Relaxed crystal structures

NaAlSn (P4/nmm), relaxed in r2SCAN:
{"group": "P4/nmm", "origin": 2, "cell": {"a": 4.41, "c": 7.789}, "sites": [["Na", "2c", 0.25, 0.25, 0.6457], ["Al", "2a", 0.75, 0.25, 0], ["Sn", "2c", 0.25, 0.25, 0.2243]]}

KAlSn (P4/nmm), relaxed in r2SCAN:
{"group": "P4/nmm", "origin": 2, "cell": {"a": 4.57, "c": 8.606}, "sites": [["K", "2c", 0.25, 0.25, 0.6534], ["Al", "2a", 0.75, 0.25, 0], ["Sn", "2c", 0.25, 0.25, 0.1957]]}

RbAlSn (P4/nmm), relaxed in r2SCAN:
{"group": "P4/nmm", "origin": 2, "cell": {"a": 4.64, "c": 9}, "sites": [["Rb", "2c", 0.25, 0.25, 0.6539], ["Al", "2a", 0.75, 0.25, 0], ["Sn", "2c", 0.25, 0.25, 0.1833]]}

KAlSn (P63/mmc), relaxed in r2SCAN:
{"group": "P6_3/mmc", "cell": {"a": 4.585, "c": 11.157}, "sites": [["K", "2a", 0, 0, 0], ["Al", "2c", "1/3", "2/3", 0.25], ["Sn", "2d", "1/3", "2/3", 0.75]]}

KAlSn (Pnma), relaxed in r2SCAN:
{"group": "Pnma", "cell": {"a": 8.586, "b": 4.888, "c": 7.923}, "sites": [["K", "4c", -0.0043, 0.25, 0.6641], ["Al", "4c", 0.1579, 0.25, 0.0891], ["Sn", "4c", 0.3265, 0.25, 0.3996]]}
